Relaxed surfaces of Co3Ni8 (C2/m)

Miller indices refer to the conventional cell with roughly a = 7.9 Å, b = 3.5 Å, c = 8.9 Å, beta = 105.0°. A slab's termination, or an adsorbate's site, needn't be the most stable one. Unless it was free, the lattice is the bulk crystal's, which may come from another functional.

A (31-2) slab (15 Co and 40 Ni atoms, net moment 58.4 μB), relaxed in r2SCAN:
55
Lattice="6.5208 0 0 -0.3301 8.8685 0 0 0 22.1023" pbc="T T F"
Ni 5.105 0.255 7.044
Ni 0.086 7.489 7.038
Co 0.932 1.04 7.09
Ni 3.29 1.856 7.074
Ni 5.629 2.666 7.073
Ni 1.452 3.465 7.085
Ni 3.783 4.277 7.063
Ni 6.112 5.066 7.051
Ni 1.928 5.881 7.054
Co 4.267 6.691 7.063
Co 2.425 8.295 7.067
Ni 2.346 0.802 9.046
Co 4.704 1.604 9.033
Ni 0.999 4.844 9.038
Ni 3.329 5.64 9.021
Ni 5.679 6.463 9.028
Co 1.492 7.267 9.004
Ni 3.84 8.074 9.028
Co 6.183 8.863 9.015
Ni 0.512 2.403 9.066
Ni 2.86 3.226 9.062
Ni 5.195 4.026 9.058
Ni 4.75 5.422 11.036
Ni 0.567 6.211 11.028
Ni 2.912 7.035 11.03
Co 5.253 7.831 11.029
Ni 1.078 8.639 11.04
Co 3.754 0.575 11.051
Ni 6.1 1.38 11.062
Co 1.926 2.188 11.073
Ni 4.266 2.984 11.072
Ni 0.091 3.808 11.075
Ni 2.429 4.597 11.066
Ni 1.983 5.993 13.044
Ni 4.318 6.793 13.04
Ni 0.146 7.615 13.037
Ni 5.162 0.348 13.056
Co 0.995 1.156 13.087
Ni 3.339 1.944 13.075
Co 5.686 2.752 13.098
Ni 1.5 3.556 13.074
Ni 3.849 4.379 13.081
Ni 6.179 5.175 13.064
Co 2.475 8.415 13.069
Co 0.056 0.111 15.012
Co 4.754 1.724 15.035
Co 2.911 3.327 15.039
Ni 5.251 4.138 15.048
Ni 3.395 5.742 15.039
Ni 5.727 6.553 15.018
Ni 1.55 7.353 15.029
Ni 3.889 8.163 15.028
Ni 2.403 0.895 15.058
Ni 0.571 2.53 15.064
Ni 1.066 4.953 15.051

A (31-2) slab with O added as an adsorbate (15 Co, 40 Ni and 1 O atoms, net moment 58.9 μB), relaxed in r2SCAN with the first 33 atoms held:
56
Lattice="6.5208 0 0 -0.3301 8.8685 0 0 0 22.1023" pbc="T T F"
Ni 5.105 0.255 5.794
Co 0.932 1.04 5.84
Ni 3.29 1.856 5.824
Ni 5.629 2.666 5.823
Ni 1.452 3.465 5.835
Ni 3.783 4.277 5.813
Ni 6.112 5.066 5.801
Ni 1.928 5.881 5.804
Co 4.267 6.691 5.813
Ni 0.086 7.489 5.788
Co 2.425 8.295 5.817
Ni 2.346 0.802 7.796
Co 4.704 1.604 7.783
Ni 0.512 2.403 7.816
Ni 2.86 3.226 7.812
Ni 5.195 4.026 7.808
Ni 0.999 4.844 7.788
Ni 3.329 5.64 7.771
Ni 5.679 6.463 7.778
Co 1.492 7.267 7.754
Ni 3.84 8.074 7.778
Co 6.183 8.863 7.765
Co 3.754 0.575 9.801
Ni 6.1 1.38 9.812
Co 1.926 2.188 9.823
Ni 4.266 2.984 9.822
Ni 0.091 3.808 9.825
Ni 2.429 4.597 9.816
Ni 4.75 5.422 9.786
Ni 0.567 6.211 9.778
Ni 2.912 7.035 9.78
Co 5.253 7.831 9.779
Ni 1.078 8.639 9.79
Ni 5.159 0.353 11.805
Co 0.996 1.159 11.821
Ni 3.341 1.956 11.842
Ni 1.507 3.559 11.828
Ni 3.849 4.375 11.837
Ni 6.166 5.162 11.818
Ni 1.98 5.991 11.782
Ni 4.32 6.789 11.779
Ni 0.145 7.613 11.773
Co 2.482 8.413 11.808
Co 5.679 2.756 11.86
Co 0.052 0.094 13.754
Ni 2.384 0.864 13.786
Ni 0.602 2.516 13.786
Ni 1.059 4.965 13.781
Ni 3.374 5.786 13.767
Ni 5.729 6.562 13.756
Ni 1.548 7.351 13.772
Ni 3.888 8.153 13.763
Co 4.789 1.676 13.859
Co 2.86 3.353 13.888
Ni 5.275 4.172 13.887
O 4.297 3.035 15.002

A (31-2) slab with O added as an adsorbate (15 Co, 40 Ni and 1 O atoms, net moment 59.1 μB), relaxed in r2SCAN with the first 33 atoms held:
56
Lattice="6.5208 0 0 -0.3301 8.8685 0 0 0 22.1023" pbc="T T F"
Ni 5.105 0.255 5.794
Co 0.932 1.04 5.84
Ni 3.29 1.856 5.824
Ni 5.629 2.666 5.823
Ni 1.452 3.465 5.835
Ni 3.783 4.277 5.813
Ni 6.112 5.066 5.801
Ni 1.928 5.881 5.804
Co 4.267 6.691 5.813
Ni 0.086 7.489 5.788
Co 2.425 8.295 5.817
Ni 2.346 0.802 7.796
Co 4.704 1.604 7.783
Ni 0.512 2.403 7.816
Ni 2.86 3.226 7.812
Ni 5.195 4.026 7.808
Ni 0.999 4.844 7.788
Ni 3.329 5.64 7.771
Ni 5.679 6.463 7.778
Co 1.492 7.267 7.754
Ni 3.84 8.074 7.778
Co 6.183 8.863 7.765
Co 3.754 0.575 9.801
Ni 6.1 1.38 9.812
Co 1.926 2.188 9.823
Ni 4.266 2.984 9.822
Ni 0.091 3.808 9.825
Ni 2.429 4.597 9.816
Ni 4.75 5.422 9.786
Ni 0.567 6.211 9.778
Ni 2.912 7.035 9.78
Co 5.253 7.831 9.779
Ni 1.078 8.639 9.79
Ni 5.158 0.356 11.811
Co 0.997 1.159 11.841
Ni 3.333 1.947 11.826
Ni 1.505 3.556 11.827
Ni 3.841 4.367 11.834
Ni 6.178 5.173 11.8
Ni 1.986 5.99 11.781
Ni 4.319 6.787 11.775
Ni 0.146 7.616 11.777
Co 2.476 8.425 11.825
Co 5.673 2.742 11.859
Co 0.072 0.087 13.753
Ni 0.544 2.534 13.796
Ni 5.275 4.173 13.778
Ni 1.061 4.969 13.791
Ni 3.391 5.744 13.773
Ni 5.731 6.549 13.76
Ni 1.548 7.341 13.77
Ni 3.902 8.108 13.755
Ni 2.377 0.852 13.897
Co 4.815 1.676 13.859
Co 2.883 3.388 13.863
O 3.385 2.014 14.977

A (31-2) slab with O added as an adsorbate (15 Co, 40 Ni and 1 O atoms, net moment 58.6 μB), relaxed in r2SCAN with the first 33 atoms held:
56
Lattice="6.5208 0 0 -0.3301 8.8685 0 0 0 22.1023" pbc="T T F"
Ni 5.105 0.255 5.794
Co 0.932 1.04 5.84
Ni 3.29 1.856 5.824
Ni 5.629 2.666 5.823
Ni 1.452 3.465 5.835
Ni 3.783 4.277 5.813
Ni 6.112 5.066 5.801
Ni 1.928 5.881 5.804
Co 4.267 6.691 5.813
Ni 0.086 7.489 5.788
Co 2.425 8.295 5.817
Ni 2.346 0.802 7.796
Co 4.704 1.604 7.783
Ni 0.512 2.403 7.816
Ni 2.86 3.226 7.812
Ni 5.195 4.026 7.808
Ni 0.999 4.844 7.788
Ni 3.329 5.64 7.771
Ni 5.679 6.463 7.778
Co 1.492 7.267 7.754
Ni 3.84 8.074 7.778
Co 6.183 8.863 7.765
Co 3.754 0.575 9.801
Ni 6.1 1.38 9.812
Co 1.926 2.188 9.823
Ni 4.266 2.984 9.822
Ni 0.091 3.808 9.825
Ni 2.429 4.597 9.816
Ni 4.75 5.422 9.786
Ni 0.567 6.211 9.778
Ni 2.912 7.035 9.78
Co 5.253 7.831 9.779
Ni 1.078 8.639 9.79
Ni 5.163 0.348 11.8
Co 1.003 1.157 11.824
Ni 3.336 1.953 11.825
Co 5.683 2.754 11.841
Ni 1.499 3.56 11.832
Ni 3.839 4.381 11.839
Ni 6.185 5.176 11.822
Ni 1.978 5.989 11.796
Ni 4.304 6.782 11.794
Ni 0.144 7.612 11.778
Co 2.481 8.409 11.81
Co 0.053 0.104 13.76
Ni 2.406 0.893 13.796
Co 4.747 1.716 13.771
Ni 0.549 2.481 13.799
Ni 5.283 4.117 13.779
Ni 5.725 6.563 13.752
Ni 1.53 7.405 13.765
Ni 3.893 8.164 13.765
Co 2.94 3.284 13.876
Ni 1.023 4.962 13.874
Ni 3.419 5.784 13.863
O 2.466 4.656 14.977
